Relaxed structures from a DFT study of an adlayer of CH3O on Al-terminated γ-TiAl(110)

They can include metastable forms and reference structures, such as a clean host or a free molecule. Learned potentials proposed many of the starting structures, and made any amorphous part.

A slab (Al48C17H51O17Ti36), relaxed in rev-vdW-DF2 with the first 48 atoms held:
169
Lattice="12.1905 0 0 -4.0635 11.2331 0 0 0 27.5" pbc="T T F"
Al 0 1.404 6
Al 4.064 1.404 6
Al 8.127 1.404 6
Al 0 4.212 6
Al 4.064 4.212 6
Al 8.127 4.212 6
Al 0 7.021 6
Al 4.064 7.021 6
Al 8.127 7.021 6
Al 0 9.829 6
Al 4.064 9.829 6
Al 8.127 9.829 6
Ti 2.032 0 7.404
Ti 6.095 0 7.404
Ti 10.159 0 7.404
Ti 2.032 2.808 7.404
Ti 6.095 2.808 7.404
Ti 10.159 2.808 7.404
Ti -2.032 5.617 7.404
Ti 2.032 5.617 7.404
Ti 6.095 5.617 7.404
Ti -2.032 8.425 7.404
Ti 2.032 8.425 7.404
Ti 6.095 8.425 7.404
Al 0 1.404 8.808
Al 4.064 1.404 8.808
Al 8.127 1.404 8.808
Al 0 4.212 8.808
Al 4.064 4.212 8.808
Al 8.127 4.212 8.808
Al 0 7.021 8.808
Al 4.064 7.021 8.808
Al 8.127 7.021 8.808
Al 0 9.829 8.808
Al 4.064 9.829 8.808
Al 8.127 9.829 8.808
Ti 2.032 0 10.212
Ti 6.095 0 10.212
Ti 10.159 0 10.212
Ti 2.032 2.808 10.212
Ti 6.095 2.808 10.212
Ti 10.159 2.808 10.212
Ti -2.032 5.617 10.212
Ti 2.032 5.617 10.212
Ti 6.095 5.617 10.212
Ti -2.032 8.425 10.212
Ti 2.032 8.425 10.212
Ti 6.095 8.425 10.212
Al -0.023 4.227 11.537
Al -0.022 1.384 11.567
Al 8.165 4.162 11.582
Al 4.055 7.023 11.563
Al 8.16 6.99 11.555
Al -0.032 7.078 11.557
Al 8.121 9.804 11.568
Al -0.022 9.876 11.604
Al 8.159 1.339 11.663
Al 4.062 1.453 11.709
Al 4.073 4.265 11.846
Al 4.058 9.809 11.807
Ti 1.909 0.034 12.923
Ti 10.239 2.791 12.898
Ti 10.138 5.634 12.898
Ti -2.01 8.441 12.885
Ti 1.879 2.846 12.99
Ti 6.233 2.798 13.038
Ti 1.713 5.713 13.026
Ti 6.292 8.265 13.039
Ti 6.364 5.564 13.058
Ti 6.267 11.119 13.124
Ti 1.945 11.207 13.065
Ti 1.806 8.484 13.178
Al 4.011 6.767 14.083
Al 8.287 9.816 14.399
Al 8.594 1.551 14.53
O 6.703 1.335 14.623
Al -0.23 4.208 14.578
O 6.962 4.17 14.562
Al 3.26 4.154 14.748
O 6.885 6.994 14.679
O 1.188 7.103 14.722
Al 4.318 9.36 14.654
O 1.059 10.001 14.664
Al 8.722 6.996 14.806
Al -0.649 7.125 14.821
Al 0.005 1.324 14.887
Al 8.859 4.244 14.851
Al -0.821 9.854 14.908
Al 2.95 1.491 14.982
O 4.809 11.107 15.264
O 3.959 5.568 15.738
H 5.36 3.798 15.775
C 6.311 4.316 15.815
O -0.57 5.594 15.895
C 6.332 7.402 15.938
O 8.62 8.593 15.85
C 1.689 9.915 15.938
H 2.676 10.357 15.875
H 5.226 0.975 16.021
C 6.244 1.356 15.986
O -0.107 2.97 15.983
H 6.151 5.36 16.025
C 1.717 6.857 16.028
H 5.293 7.125 15.991
H 6.375 8.486 16.018
O 8.73 2.701 16.059
H 2.69 7.34 16.104
O 3.227 0.076 16.174
O 3.606 2.814 16.209
O 8.707 5.62 16.24
H 1.78 5.779 16.181
H 1.789 8.887 16.244
O -0.726 8.47 16.298
H 6.433 10.329 16.294
H 10.243 0.84 16.426
H 6.266 2.354 16.383
O 4.138 8.832 16.44
C 5.672 11.108 16.406
O 0.332 0.443 16.524
H 6.893 0.741 16.619
H 6.928 3.892 16.607
H 1.113 10.457 16.692
H 6.877 6.96 16.775
H 1.065 7.26 16.794
H 1.411 4.093 16.877
H 1.487 2.341 17.138
C 0.808 3.19 17.055
C 4.005 5.765 17.154
C 8.603 8.817 17.249
C -0.879 5.455 17.265
H 5.105 10.959 17.327
H -1.356 4.483 17.441
H 3.916 6.829 17.384
H -3.274 9.841 17.432
C 8.695 2.511 17.476
C 2.959 0.096 17.576
C 4.087 2.802 17.556
H 4.964 5.425 17.575
C 8.377 5.59 17.642
H -1.561 6.248 17.577
H 8.527 1.46 17.729
H 4.87 3.552 17.7
H 3.192 5.219 17.654
H -2.902 8.126 17.745
C -0.394 8.49 17.703
H 7.593 8.683 17.681
C 3.781 9.156 17.736
C -0.171 0.64 17.819
H 4.523 1.832 17.812
H 7.325 5.319 17.823
H -1.792 10.53 17.842
H 2.493 1.039 17.865
H 11.369 1.528 17.908
H 9.655 2.818 17.924
H 7.884 3.085 17.949
H 0.034 5.512 17.885
H 0.418 9.193 17.922
H 3.342 10.174 17.855
H 0.278 3.303 18.012
H 8.54 6.568 18.102
H -0.072 7.508 18.059
H 3.011 8.459 18.141
H 9.004 4.87 18.175
H 7.359 11.008 18.17
H -0.173 11.204 18.155
H 3.271 3.02 18.268
H -1.259 8.774 18.314
H 4.65 9.105 18.431
H 0.639 0.773 18.566

A slab (Al48C17H51O17Ti36), relaxed in rev-vdW-DF2 with the first 48 atoms held:
169
Lattice="12.1905 0 0 -4.0635 11.2331 0 0 0 27.5" pbc="T T F"
Al 0 1.404 6
Al 4.064 1.404 6
Al 8.127 1.404 6
Al 0 4.212 6
Al 4.064 4.212 6
Al 8.127 4.212 6
Al 0 7.021 6
Al 4.064 7.021 6
Al 8.127 7.021 6
Al 0 9.829 6
Al 4.064 9.829 6
Al 8.127 9.829 6
Ti 2.032 0 7.404
Ti 6.095 0 7.404
Ti 10.159 0 7.404
Ti 2.032 2.808 7.404
Ti 6.095 2.808 7.404
Ti 10.159 2.808 7.404
Ti -2.032 5.617 7.404
Ti 2.032 5.617 7.404
Ti 6.095 5.617 7.404
Ti -2.032 8.425 7.404
Ti 2.032 8.425 7.404
Ti 6.095 8.425 7.404
Al 0 1.404 8.808
Al 4.064 1.404 8.808
Al 8.127 1.404 8.808
Al 0 4.212 8.808
Al 4.064 4.212 8.808
Al 8.127 4.212 8.808
Al 0 7.021 8.808
Al 4.064 7.021 8.808
Al 8.127 7.021 8.808
Al 0 9.829 8.808
Al 4.064 9.829 8.808
Al 8.127 9.829 8.808
Ti 2.032 0 10.212
Ti 6.095 0 10.212
Ti 10.159 0 10.212
Ti 2.032 2.808 10.212
Ti 6.095 2.808 10.212
Ti 10.159 2.808 10.212
Ti -2.032 5.617 10.212
Ti 2.032 5.617 10.212
Ti 6.095 5.617 10.212
Ti -2.032 8.425 10.212
Ti 2.032 8.425 10.212
Ti 6.095 8.425 10.212
Al -0.029 4.238 11.548
Al 8.153 6.993 11.548
Al 8.139 1.335 11.637
Al -0.015 1.394 11.567
Al 8.152 4.175 11.563
Al 4.05 7.019 11.571
Al -0.056 7.079 11.586
Al -0.03 9.839 11.615
Al 8.137 9.786 11.556
Al 4.088 1.451 11.693
Al 4.045 9.777 11.791
Al 4.102 4.279 11.857
Ti 2.002 0.017 12.876
Ti 10.179 2.81 12.889
Ti -2.033 5.636 12.872
Ti 6.211 11.101 12.913
Ti 6.25 2.809 13.028
Ti 1.893 2.857 12.959
Ti 1.751 5.715 13.014
Ti -2.15 8.388 13.026
Ti 1.958 11.172 13.047
Ti 6.428 5.584 13.124
Ti 6.357 8.241 13.138
Ti 1.81 8.455 13.185
Al 4.077 6.794 14.103
Al 8.263 9.899 14.366
Al -0.096 1.405 14.503
Al -0.194 4.132 14.534
O 6.697 1.311 14.555
Al 8.617 1.46 14.566
O 7.019 4.162 14.597
Al 3.304 4.149 14.723
O 1.206 7.052 14.71
Al 4.386 9.406 14.712
O 1.056 9.961 14.681
Al -0.635 7.027 14.826
O 7.011 6.987 14.848
Al 8.902 4.122 14.893
Al -0.83 9.844 14.933
Al 2.962 1.444 14.966
Al 8.794 7.264 15.324
O 4.641 11.132 15.527
O 4.012 5.574 15.714
H 5.129 0.907 15.832
H 5.39 3.867 15.789
O -3.862 11.211 15.757
C 6.13 1.336 15.87
O -0.153 2.752 15.906
C 6.376 4.306 15.858
O -0.479 5.455 15.884
H 2.647 10.313 15.935
C 1.735 6.809 16.018
H 5.296 7.216 15.987
C 1.661 9.871 15.971
O 8.714 2.603 16.109
H 6.283 5.349 16.102
H 2.695 7.315 16.099
C 6.357 7.369 16.065
H 6.074 2.343 16.236
O 3.617 2.829 16.156
O 8.857 5.48 16.184
H 1.818 5.73 16.164
O -0.68 8.393 16.214
H 6.512 8.436 16.239
H 6.337 10.233 16.236
O 3.114 0.054 16.285
H 1.747 8.843 16.28
H 10.307 0.749 16.517
O 4.113 8.775 16.456
C 5.668 11.05 16.514
H 6.747 0.759 16.561
H 6.953 3.809 16.638
H 1.069 10.408 16.715
H 1.072 7.198 16.786
H 1.542 2.038 16.868
H 1.342 3.78 16.942
H 6.748 6.816 16.928
C 0.792 2.827 16.965
O 8.781 8.067 16.975
C 4.03 5.774 17.132
C -3.743 11.005 17.157
C -0.646 5.261 17.277
H -3.07 10.165 17.311
H 3.93 6.837 17.358
C 8.585 2.283 17.498
C 4.094 2.841 17.506
H -1.075 4.27 17.466
H 5.251 10.866 17.51
H 8.258 1.248 17.628
H 3.211 5.222 17.617
C 8.676 5.324 17.593
H 4.984 5.444 17.57
C -0.541 8.382 17.642
H 7.489 10.749 17.624
C 3.157 0.092 17.724
H 0.688 0.659 17.669
H 4.836 3.627 17.656
H -1.317 6.016 17.678
C 3.749 9.118 17.747
H 4.583 1.897 17.755
H 0.32 5.335 17.811
H 0.292 2.724 17.945
H 9.167 4.42 17.949
H 7.609 5.278 17.872
H 3.375 10.161 17.856
H 9.556 2.398 18.012
H 7.837 2.915 18.002
H -0.152 7.427 18.004
H 0.169 9.147 17.976
H 4.195 0.058 18.098
H 2.686 1.004 18.099
H 9.123 6.171 18.111
H -1.523 8.533 18.105
H 2.929 8.467 18.131
H 7.178 8.835 18.086
H 3.266 3.015 18.215
C 8.116 8.258 18.189
H -1.447 10.482 18.15
H 4.597 9.008 18.46
H 7.831 7.326 18.711
H 8.753 8.825 18.901

A slab (Al48C18H54O18Ti36), relaxed in rev-vdW-DF2 with the first 48 atoms held:
174
Lattice="12.1905 0 0 -4.0635 11.2331 0 0 0 27.5" pbc="T T F"
Al 0 1.404 6
Al 4.064 1.404 6
Al 8.127 1.404 6
Al 0 4.212 6
Al 4.064 4.212 6
Al 8.127 4.212 6
Al 0 7.021 6
Al 4.064 7.021 6
Al 8.127 7.021 6
Al 0 9.829 6
Al 4.064 9.829 6
Al 8.127 9.829 6
Ti 2.032 0 7.404
Ti 6.095 0 7.404
Ti 10.159 0 7.404
Ti 2.032 2.808 7.404
Ti 6.095 2.808 7.404
Ti 10.159 2.808 7.404
Ti -2.032 5.617 7.404
Ti 2.032 5.617 7.404
Ti 6.095 5.617 7.404
Ti -2.032 8.425 7.404
Ti 2.032 8.425 7.404
Ti 6.095 8.425 7.404
Al 0 1.404 8.808
Al 4.064 1.404 8.808
Al 8.127 1.404 8.808
Al 0 4.212 8.808
Al 4.064 4.212 8.808
Al 8.127 4.212 8.808
Al 0 7.021 8.808
Al 4.064 7.021 8.808
Al 8.127 7.021 8.808
Al 0 9.829 8.808
Al 4.064 9.829 8.808
Al 8.127 9.829 8.808
Ti 2.032 0 10.212
Ti 6.095 0 10.212
Ti 10.159 0 10.212
Ti 2.032 2.808 10.212
Ti 6.095 2.808 10.212
Ti 10.159 2.808 10.212
Ti -2.032 5.617 10.212
Ti 2.032 5.617 10.212
Ti 6.095 5.617 10.212
Ti -2.032 8.425 10.212
Ti 2.032 8.425 10.212
Ti 6.095 8.425 10.212
Al 8.1 4.242 11.549
Al 0.028 1.448 11.614
Al 4.05 1.352 11.608
Al 8.117 1.398 11.632
Al 4.104 4.211 11.59
Al 0.005 6.997 11.574
Al 4.134 7.02 11.595
Al 8.094 7.088 11.587
Al 4.068 9.851 11.629
Al 8.114 9.864 11.629
Al 0.022 4.242 11.668
Al -0.052 9.74 11.674
Ti 10.191 0.094 12.885
Ti 6.086 2.752 12.889
Ti 6.174 5.671 12.947
Ti 2.129 2.815 13.025
Ti 10.032 3.051 12.973
Ti 1.934 11.088 12.986
Ti -2.077 11.18 13.036
Ti 2.262 5.611 13.129
Ti 2.243 8.284 13.079
Ti 6.054 8.608 13.101
Ti -2.304 8.376 13.238
Ti 9.704 5.699 13.288
Al -0.048 6.944 14.141
O 10.544 1.559 14.338
Al 0.023 4.361 14.367
Al 4.05 1.26 14.488
Al 4.628 4.136 14.464
Al 0.266 9.544 14.468
Al 4.609 7 14.553
Al 0.213 1.495 14.672
O 2.794 4.171 14.658
O 9.021 4.209 14.78
O 2.779 6.992 14.772
O -2.752 10.05 14.793
O 9.069 7.157 14.908
Al 6.823 1.582 14.95
Al 7.569 9.813 15.036
Al 4.591 9.786 15.096
H 8.831 2.073 15.212
Al 7.149 4.252 15.315
O 3.197 11.109 15.447
C 9.723 1.528 15.488
Al 7.156 7.094 15.451
H 9.506 0.51 15.808
O 0.111 5.773 15.75
O 0.271 2.912 15.862
H 10.732 3.797 15.88
H -1.307 7.214 15.885
O 11.734 0.165 16.037
H 1.793 0.471 15.98
C 9.789 4.324 15.981
H -1.097 10.422 15.999
C -2.161 10.615 15.978
C 2.601 4.251 16.078
C -2.343 7.447 16.072
C 2.463 7.353 16.126
O 5.352 4.165 16.186
H 9.98 5.362 16.209
H 1.434 7.69 16.188
O 0.13 8.995 16.226
O 3.92 1.469 16.295
H 10.201 2.046 16.316
H 1.634 4.678 16.272
O 5.326 7.001 16.252
H -2.374 8.499 16.318
H 3.125 8.183 16.414
H 1.349 11.219 16.384
O 7.335 2.552 16.47
H 2.712 3.248 16.488
H 3.364 4.914 16.492
O 7.556 8.61 16.535
O 7.579 5.604 16.61
C 2.343 10.803 16.579
H 2.254 9.728 16.683
H 9.265 3.871 16.826
H 2.654 6.521 16.804
H 9.497 6.883 16.94
O 4.875 9.73 16.887
H -2.611 10.201 16.886
C -0.019 5.906 17.17
C 0.354 2.868 17.29
C 11.415 0.176 17.423
H -0.348 6.912 17.433
H 6.804 -0.001 17.5
H 8.382 1.083 17.499
C 5.187 3.703 17.513
C 3.538 1.24 17.61
H 0.811 1.927 17.608
H 5.375 2.633 17.579
H -0.748 5.19 17.574
C 5.016 6.901 17.624
C 0.111 9.171 17.604
H 6.687 10.574 17.625
H 2.814 0.416 17.735
H 10.884 1.089 17.716
C 7.911 2.055 17.675
H 0.974 3.678 17.682
H 0.945 5.736 17.679
H -0.645 2.961 17.753
H 4.169 3.894 17.884
H 4.776 5.871 17.908
H 4.165 7.53 17.896
C 7.91 8.607 17.923
H 0.347 10.197 17.925
H 0.132 0.101 18.048
C 7.881 5.394 17.988
H -0.881 8.918 18.042
H 3.071 2.134 18.07
H 8.695 2.721 18.068
H 0.856 8.51 18.101
H 8.748 9.286 18.135
H 5.874 4.223 18.188
H 7.778 4.34 18.25
H 8.923 5.683 18.227
H 5.864 7.24 18.229
H 8.228 7.615 18.241
C 4.557 9.839 18.236
H 4.407 0.989 18.254
H 7.139 1.944 18.458
H 7.063 8.915 18.549
H 3.537 9.475 18.478
H 7.206 5.956 18.645
H 4.618 10.879 18.619
H 5.245 9.249 18.871

A slab (Al48C18H54O18Ti36), relaxed in rev-vdW-DF2 with the first 48 atoms held:
174
Lattice="12.1905 0 0 -4.0635 11.2331 0 0 0 27.5" pbc="T T F"
Al 0 1.404 6
Al 4.064 1.404 6
Al 8.127 1.404 6
Al 0 4.212 6
Al 4.064 4.212 6
Al 8.127 4.212 6
Al 0 7.021 6
Al 4.064 7.021 6
Al 8.127 7.021 6
Al 0 9.829 6
Al 4.064 9.829 6
Al 8.127 9.829 6
Ti 2.032 0 7.404
Ti 6.095 0 7.404
Ti 10.159 0 7.404
Ti 2.032 2.808 7.404
Ti 6.095 2.808 7.404
Ti 10.159 2.808 7.404
Ti -2.032 5.617 7.404
Ti 2.032 5.617 7.404
Ti 6.095 5.617 7.404
Ti -2.032 8.425 7.404
Ti 2.032 8.425 7.404
Ti 6.095 8.425 7.404
Al 0 1.404 8.808
Al 4.064 1.404 8.808
Al 8.127 1.404 8.808
Al 0 4.212 8.808
Al 4.064 4.212 8.808
Al 8.127 4.212 8.808
Al 0 7.021 8.808
Al 4.064 7.021 8.808
Al 8.127 7.021 8.808
Al 0 9.829 8.808
Al 4.064 9.829 8.808
Al 8.127 9.829 8.808
Ti 2.032 0 10.212
Ti 6.095 0 10.212
Ti 10.159 0 10.212
Ti 2.032 2.808 10.212
Ti 6.095 2.808 10.212
Ti 10.159 2.808 10.212
Ti -2.032 5.617 10.212
Ti 2.032 5.617 10.212
Ti 6.095 5.617 10.212
Ti -2.032 8.425 10.212
Ti 2.032 8.425 10.212
Ti 6.095 8.425 10.212
Al 4.086 6.999 11.502
Al 4.073 1.341 11.609
Al 0.013 1.459 11.631
Al 4.086 4.167 11.56
Al 8.062 4.233 11.611
Al 0 7.02 11.554
Al 8.081 7.058 11.621
Al 4.076 9.841 11.568
Al 8.097 9.833 11.625
Al 8.096 1.417 11.668
Al 0.016 4.26 11.691
Al -0.001 9.791 11.699
Ti 6.002 5.715 12.846
Ti 10.188 0.072 12.893
Ti 5.997 2.757 13.024
Ti 10.111 2.955 12.965
Ti -2.162 11.186 13.018
Ti 2.184 2.808 13.082
Ti 9.939 5.677 13.109
Ti 2.372 8.187 13.111
Ti -2.168 8.418 13.144
Ti 5.955 8.544 13.067
Ti 2.228 11.028 13.121
Ti 2.422 5.51 13.233
Al 0.078 6.85 14.1
Al 4.129 1.067 14.283
O 10.429 1.514 14.421
Al 0.153 4.253 14.403
Al 0.336 9.497 14.414
Al 7.509 4.321 14.479
O 9.377 4.178 14.605
Al 0.139 1.471 14.664
O 9.395 7.135 14.737
O -2.681 10.018 14.749
O 3.175 4.155 14.849
O 2.894 6.898 14.817
Al 4.732 7.108 14.933
Al 7.514 7.087 14.851
Al 7.605 9.842 14.878
Al 4.658 9.829 15.017
Al 6.953 1.715 15.107
O 3.204 11.091 15.221
Al 4.814 3.466 15.378
H 8.839 2.141 15.492
C 9.713 1.506 15.643
O -0.058 5.709 15.725
O 0.188 2.836 15.932
O 7.518 5.56 15.915
H -1.127 7.565 15.884
H -1.032 10.478 15.913
C -2.107 10.605 15.931
O 11.752 0.09 16.01
H 1.767 0.451 15.965
H 9.442 0.502 15.973
O 4.036 1.759 16.032
C 9.759 4.246 15.993
H 1.587 4.746 16.035
C -2.199 7.485 15.993
H 1.346 7.567 16.025
H 10.729 3.785 16.119
C 2.532 4.236 16.135
C 2.383 7.265 16.108
O 7.54 8.465 16.159
O 0.21 9.078 16.194
H 9.803 5.279 16.291
H -2.539 8.459 16.306
H 1.423 11.181 16.271
H 10.298 1.969 16.432
C 2.42 10.753 16.398
H 2.39 3.222 16.5
H 2.959 8.125 16.471
H 2.324 9.675 16.458
H 9.028 3.721 16.614
O 5.032 6.892 16.643
O 7.101 2.182 16.821
H 3.175 4.781 16.83
H 2.513 6.458 16.82
H 9.723 6.772 16.778
O 4.936 9.789 16.787
H -2.492 10.133 16.848
O 5.08 4.103 16.99
C -0.081 5.867 17.147
C 7.461 5.298 17.319
H 2.89 11.155 17.288
C 11.549 0.056 17.415
H 3.193 0.454 17.429
C 3.794 1.367 17.375
C 0.317 2.834 17.356
H -0.306 6.901 17.415
H 7.217 4.25 17.451
H -0.848 5.223 17.602
H 0.889 5.619 17.603
C 7.706 8.335 17.578
C 0.231 9.204 17.574
H 0.848 1.935 17.689
H 0.889 3.697 17.704
H 6.881 10.424 17.66
H 11.005 0.938 17.77
H 8.431 5.513 17.804
H 6.677 5.905 17.763
H 8.131 7.367 17.83
H 4.744 1.183 17.898
H 3.255 2.155 17.918
H -0.671 2.873 17.852
C 4.538 6.901 17.939
H 0.55 10.2 17.928
H 0.316 0.007 17.965
H 8.769 1.681 17.976
H 0.935 8.475 18.033
H -0.77 9.011 18.023
H 8.393 9.092 17.975
C 7.709 1.988 18.06
H 3.877 7.756 18.147
H 6.732 8.424 18.064
C 4.698 9.996 18.144
H 3.962 5.992 18.182
C 5.006 3.861 18.349
H 3.656 9.769 18.444
H 4.903 11.035 18.455
H 5.401 2.876 18.644
H 7.193 1.219 18.669
H 7.695 2.916 18.662
H 3.961 3.921 18.734
H 5.359 6.953 18.682
H 5.337 9.352 18.776
H 5.581 4.614 18.923

A slab (Al48C18H54O18Ti36), relaxed in rev-vdW-DF2 with the first 48 atoms held:
174
Lattice="12.1905 0 0 -4.0635 11.2331 0 0 0 27.5" pbc="T T F"
Al 0 1.404 6
Al 4.064 1.404 6
Al 8.127 1.404 6
Al 0 4.212 6
Al 4.064 4.212 6
Al 8.127 4.212 6
Al 0 7.021 6
Al 4.064 7.021 6
Al 8.127 7.021 6
Al 0 9.829 6
Al 4.064 9.829 6
Al 8.127 9.829 6
Ti 2.032 0 7.404
Ti 6.095 0 7.404
Ti 10.159 0 7.404
Ti 2.032 2.808 7.404
Ti 6.095 2.808 7.404
Ti 10.159 2.808 7.404
Ti -2.032 5.617 7.404
Ti 2.032 5.617 7.404
Ti 6.095 5.617 7.404
Ti -2.032 8.425 7.404
Ti 2.032 8.425 7.404
Ti 6.095 8.425 7.404
Al 0 1.404 8.808
Al 4.064 1.404 8.808
Al 8.127 1.404 8.808
Al 0 4.212 8.808
Al 4.064 4.212 8.808
Al 8.127 4.212 8.808
Al 0 7.021 8.808
Al 4.064 7.021 8.808
Al 8.127 7.021 8.808
Al 0 9.829 8.808
Al 4.064 9.829 8.808
Al 8.127 9.829 8.808
Ti 2.032 0 10.212
Ti 6.095 0 10.212
Ti 10.159 0 10.212
Ti 2.032 2.808 10.212
Ti 6.095 2.808 10.212
Ti 10.159 2.808 10.212
Ti -2.032 5.617 10.212
Ti 2.032 5.617 10.212
Ti 6.095 5.617 10.212
Ti -2.032 8.425 10.212
Ti 2.032 8.425 10.212
Ti 6.095 8.425 10.212
Al -0.052 9.764 11.518
Al 3.995 1.347 11.598
Al 8.134 1.422 11.594
Al 0.013 4.228 11.594
Al 4.073 4.199 11.595
Al 8.106 4.177 11.618
Al 4.141 7.034 11.605
Al 8.097 7.021 11.571
Al 4.125 9.854 11.637
Al 8.128 9.883 11.614
Al 0.032 1.428 11.658
Al 0.003 7.01 11.751
Ti 5.924 2.694 12.868
Ti 6.156 5.599 12.944
Ti 1.9 11.04 12.935
Ti 6.215 8.575 13.037
Ti 10.196 0.167 13.111
Ti 2.077 2.796 13.132
Ti 10.157 2.868 13.066
Ti -2.072 11.127 13.086
Ti 2.334 5.624 13.152
Ti 9.869 5.619 13.163
Ti -2.341 8.341 13.166
Ti 2.319 8.361 13.152
Al -0.004 9.489 14.054
Al 7.8 1.301 14.166
Al 0.094 4.393 14.175
Al 0.082 6.945 14.425
Al 4.184 1.236 14.534
Al 4.735 7.063 14.533
O 9.362 4.106 14.679
O 2.824 4.173 14.684
Al 4.681 4.197 14.718
O 2.899 7.012 14.744
O 2.704 9.853 14.677
O 10.697 1.511 14.753
Al 7.496 4.29 14.841
O 9.122 6.981 14.758
O -2.662 9.904 14.817
Al 4.607 9.878 14.808
Al 7.666 9.685 15.126
Al 0.347 1.53 15.217
Al 7.236 6.952 15.383
O 7.36 2.589 15.555
O 0.272 8.348 15.727
O 0.201 5.516 15.792
H 1.133 10.576 15.823
H 9.014 1.877 15.886
H -1.241 3.585 15.914
H -1.365 6.599 15.857
C -2.294 7.147 15.939
H -0.906 10.103 15.921
C 2.181 10.287 15.93
C 9.945 1.343 15.985
H 1.331 3.675 16.008
C 2.392 3.862 16.015
C 9.976 4.074 15.973
C -1.97 10.326 16.004
H 2.048 0.181 16.12
H -2.086 8.193 16.109
H 9.764 0.295 16.184
C 2.719 6.998 16.168
O 5.479 7.038 16.235
O 7.874 11.117 16.243
H 2.728 11.182 16.241
O 4.045 1.241 16.338
H 2.892 2.944 16.335
H 10.087 5.073 16.358
O 7.669 5.37 16.419
H 1.694 6.768 16.398
O 4.998 4.274 16.466
H 3.371 6.23 16.588
H 3.015 7.971 16.573
O 7.726 8.395 16.553
O 4.726 9.813 16.621
H 6.018 1.569 16.736
H 9.366 3.506 16.673
H 2.613 4.675 16.699
H 2.291 9.519 16.695
H 10.498 1.791 16.813
H 9.381 6.743 16.809
C 6.899 2.193 16.854
O 0.317 2.301 16.862
H -2.368 9.84 16.9
C 0.163 8.46 17.149
C 0.076 5.343 17.211
H 7.704 1.661 17.389
H 6.593 3.068 17.414
H -0.168 4.3 17.435
H -0.788 8.054 17.526
H 0.218 9.508 17.457
C 4.109 0.738 17.63
H -0.712 5.992 17.623
C 5.32 7.281 17.618
C 7.62 11.069 17.636
H 1.018 5.596 17.726
H 0.978 7.925 17.658
H 5.046 0.178 17.836
C 4.591 4.19 17.789
C 7.96 5.059 17.785
H 6.831 10.341 17.823
H 3.27 0.054 17.869
H 8.052 3.982 17.94
H 4.267 7.362 17.914
H 5.798 8.221 17.884
C 8.136 8.263 17.924
C 4.422 10.32 17.88
H 8.829 0.133 18.017
H 11.346 0.802 18.018
H 3.969 3.304 17.993
C 0.999 2.314 18.078
H 4.001 5.068 18.121
H 8.923 5.493 18.108
H -3.014 8.592 18.077
H 3.338 10.31 18.116
H 1.612 1.412 18.243
H 1.676 3.185 18.174
H 5.759 6.462 18.199
H 8.065 7.225 18.242
H -3.663 10.793 18.197
H 4.069 1.544 18.386
H 5.456 4.135 18.479
H 7.171 5.423 18.454
H 7.5 8.841 18.601
H 4.912 9.727 18.679
H 0.284 2.38 18.926
